Relaxed structures: Re(0001) on MgF2(110) (rutile structure)

The metal film is strained to fit the substrate, and the learned potential PET-MAD placed it. DFT then relaxed the substrate's upper half and the film's two nearest planes, with the rest of the film rigid.

The interface (48 F, 24 Mg and 48 Re atoms), relaxed in r2SCAN+rVV10:
120
Lattice="-6.5114 3.0382 0 -6.5114 -9.1146 0 0 0 28.8285" pbc="T T F"
F -9.766 -6.081 5.5
F -9.766 -3.042 5.5
F -3.255 -3.042 5.5
F -3.255 -0.004 5.5
Mg -9.764 -4.561 6.635
Mg -9.764 -1.523 6.635
Mg -3.253 -1.523 6.635
Mg -3.253 1.515 6.635
F -7.736 -7.599 6.669
F -11.793 -4.56 6.673
F -7.736 -4.56 6.669
F -5.281 -4.56 6.673
F -7.736 -1.522 6.669
F -5.281 -1.522 6.673
F -1.224 -1.522 6.669
F -5.281 1.516 6.673
Mg -6.509 -6.079 6.85
Mg -6.509 -3.041 6.85
Mg -6.509 -0.003 6.85
Mg -6.509 3.035 6.85
F -9.764 -6.079 8.052
F -9.764 -3.04 8.052
F -3.253 -3.04 8.052
F -3.253 -0.002 8.052
F -6.511 -6.077 8.767
F -6.511 -3.039 8.767
F -6.511 0 8.767
F -6.511 3.038 8.767
F -8.483 -7.596 10.04
Mg -6.511 -7.596 10.04
Mg -9.767 -6.076 10.04
F -11.052 -4.557 10.04
F -8.483 -4.557 10.04
Mg -6.511 -4.557 10.04
F -4.54 -4.557 10.04
Mg -9.767 -3.038 10.04
Mg -3.256 -3.038 10.04
F -8.483 -1.519 10.04
Mg -6.511 -1.519 10.04
F -4.54 -1.519 10.04
F -1.971 -1.519 10.04
Mg -3.256 0 10.04
Mg -6.511 1.519 10.04
F -4.54 1.519 10.04
F -6.518 -6.078 11.34
F -6.508 -3.037 11.324
F -6.505 0.002 11.342
F 0.001 0 11.34
F -9.775 -6.08 12.002
F -9.762 -3.033 11.984
F -3.258 -3.037 11.988
F -3.247 0.007 12.007
Mg -9.767 -7.591 13.332
Mg -13.019 -6.073 13.327
Mg -6.519 -6.068 13.325
F -11.773 -4.557 13.316
Mg -9.781 -4.529 13.269
F -7.783 -4.534 13.316
F -5.246 -4.537 13.288
Mg -6.505 -3.037 13.303
Mg -9.763 -1.52 13.26
F -7.768 -1.542 13.287
F -5.232 -1.537 13.328
Mg -3.235 -1.54 13.281
F -1.246 -1.511 13.325
Mg -6.506 -0.006 13.327
F -7.789 -7.598 13.354
F -5.235 1.524 13.356
F -9.719 -5.984 14.51
F -3.077 -3.09 14.498
F -9.923 -2.994 14.499
F -3.309 -0.072 14.52
Re -2.461 -3.372 16.737
Re -10.549 -2.68 16.734
Re -5.701 -7.955 16.765
Re -8.374 -7.713 16.828
Re -6.753 -5.414 16.773
Re -9.488 -5.248 16.78
Re -5.162 -3.139 16.793
Re -7.852 -2.901 16.795
Re -3.524 -0.81 16.786
Re -6.254 -0.62 16.78
Re -4.636 1.659 16.834
Re -7.308 1.919 16.771
Re -6.953 -7.026 18.868
Re -9.675 -6.758 18.897
Re -5.331 -4.755 18.861
Re -8.052 -4.492 18.874
Re -10.752 -4.231 18.854
Re -3.7 -2.462 18.865
Re -6.423 -2.227 18.873
Re -9.141 -1.946 18.854
Re -2.082 -0.192 18.878
Re -4.797 0.056 18.887
Re -7.51 0.311 18.86
Re -5.885 2.594 18.876
Re -8.392 -7.719 21.159
Re -6.764 -5.44 21.159
Re -9.477 -5.187 21.159
Re -12.19 -4.934 21.159
Re -5.136 -3.161 21.159
Re -7.849 -2.908 21.159
Re -10.562 -2.655 21.159
Re -3.508 -0.883 21.159
Re -6.221 -0.629 21.159
Re -8.934 -0.376 21.159
Re -4.593 1.649 21.159
Re -7.307 1.902 21.159
Re -6.945 -7.043 23.384
Re -9.658 -6.79 23.384
Re -5.317 -4.765 23.384
Re -8.03 -4.511 23.384
Re -10.743 -4.258 23.384
Re -3.689 -2.486 23.384
Re -6.402 -2.233 23.384
Re -9.115 -1.98 23.384
Re -2.061 -0.207 23.384
Re -4.774 0.046 23.384
Re -7.487 0.299 23.384
Re -5.86 2.578 23.384

The substrate's slab alone (48 F and 24 Mg atoms), relaxed in r2SCAN+rVV10:
72
Lattice="-6.5114 3.0382 0 -6.5114 -9.1146 0 0 0 28.8285" pbc="T T F"
F -9.766 -6.081 5.5
F -9.766 -3.042 5.5
F -3.255 -3.042 5.5
F -3.255 -0.004 5.5
Mg -9.764 -4.561 6.635
Mg -9.764 -1.523 6.635
Mg -3.253 -1.523 6.635
Mg -3.253 1.515 6.635
F -7.736 -7.599 6.669
F -11.793 -4.56 6.673
F -7.736 -4.56 6.669
F -5.281 -4.56 6.673
F -7.736 -1.522 6.669
F -5.281 -1.522 6.673
F -1.224 -1.522 6.669
F -5.281 1.516 6.673
Mg -6.509 -6.079 6.85
Mg -6.509 -3.041 6.85
Mg -6.509 -0.003 6.85
Mg -6.509 3.035 6.85
F -9.764 -6.079 8.052
F -9.764 -3.04 8.052
F -3.253 -3.04 8.052
F -3.253 -0.002 8.052
F -6.511 -6.077 8.767
F -6.511 -3.039 8.767
F -6.511 0 8.767
F -6.511 3.038 8.767
F -8.483 -7.596 10.04
Mg -6.511 -7.596 10.04
Mg -9.767 -6.076 10.04
F -11.052 -4.557 10.04
F -8.483 -4.557 10.04
Mg -6.511 -4.557 10.04
F -4.54 -4.557 10.04
Mg -9.767 -3.038 10.04
Mg -3.256 -3.038 10.04
F -8.483 -1.519 10.04
Mg -6.511 -1.519 10.04
F -4.54 -1.519 10.04
F -1.971 -1.519 10.04
Mg -3.256 0 10.04
Mg -6.511 1.519 10.04
F -4.54 1.519 10.04
F -6.511 -6.077 11.314
F -6.511 -3.039 11.314
F -6.511 0 11.314
F 0 0 11.314
F -9.764 -6.079 12.028
F -9.764 -3.04 12.028
F -3.253 -3.04 12.028
F -3.253 -0.002 12.028
Mg -6.507 -6.079 13.231
Mg -6.507 -3.041 13.231
Mg -6.507 -0.003 13.231
Mg -6.507 3.035 13.231
F -7.734 -7.598 13.411
F -11.792 -4.56 13.408
Mg -9.763 -4.562 13.445
F -7.734 -4.56 13.411
F -5.28 -4.56 13.408
Mg -9.763 -1.523 13.445
F -7.734 -1.522 13.411
F -5.28 -1.522 13.408
Mg -3.252 -1.523 13.445
F -1.223 -1.522 13.411
F -5.28 1.516 13.408
Mg -3.252 1.515 13.445
F -9.764 -6.081 14.579
F -9.764 -3.043 14.579
F -3.253 -3.043 14.579
F -3.253 -0.004 14.579

The strained film alone (48 Re atoms), relaxed in r2SCAN+rVV10:
48
Lattice="-6.5114 3.0382 0 -6.5114 -9.1146 0 0 0 28.8285" pbc="T T F"
Re -8.256 -8.064 16.861
Re -6.629 -5.786 16.861
Re -9.342 -5.533 16.861
Re -12.055 -5.279 16.861
Re -5.001 -3.507 16.861
Re -7.714 -3.254 16.861
Re -10.427 -3.001 16.861
Re -3.373 -1.229 16.861
Re -6.086 -0.975 16.861
Re -8.799 -0.722 16.861
Re -4.458 1.303 16.861
Re -7.171 1.556 16.861
Re -6.818 -7.382 18.948
Re -9.531 -7.128 18.948
Re -5.19 -5.103 18.948
Re -7.903 -4.85 18.948
Re -10.616 -4.597 18.948
Re -3.562 -2.824 18.948
Re -6.275 -2.571 18.948
Re -8.988 -2.318 18.948
Re -1.934 -0.546 18.948
Re -4.647 -0.292 18.948
Re -7.361 -0.039 18.948
Re -5.733 2.239 18.948
Re -8.246 -8.077 21.235
Re -6.618 -5.798 21.235
Re -9.331 -5.545 21.235
Re -12.045 -5.292 21.235
Re -4.99 -3.519 21.235
Re -7.704 -3.266 21.235
Re -10.417 -3.013 21.235
Re -3.363 -1.241 21.235
Re -6.076 -0.988 21.235
Re -8.789 -0.734 21.235
Re -4.448 1.291 21.235
Re -7.161 1.544 21.235
Re -6.799 -7.402 23.46
Re -9.512 -7.148 23.46
Re -5.171 -5.123 23.46
Re -7.884 -4.87 23.46
Re -10.598 -4.617 23.46
Re -3.543 -2.844 23.46
Re -6.257 -2.591 23.46
Re -8.97 -2.338 23.46
Re -1.916 -0.566 23.46
Re -4.629 -0.312 23.46
Re -7.342 -0.059 23.46
Re -5.714 2.219 23.46
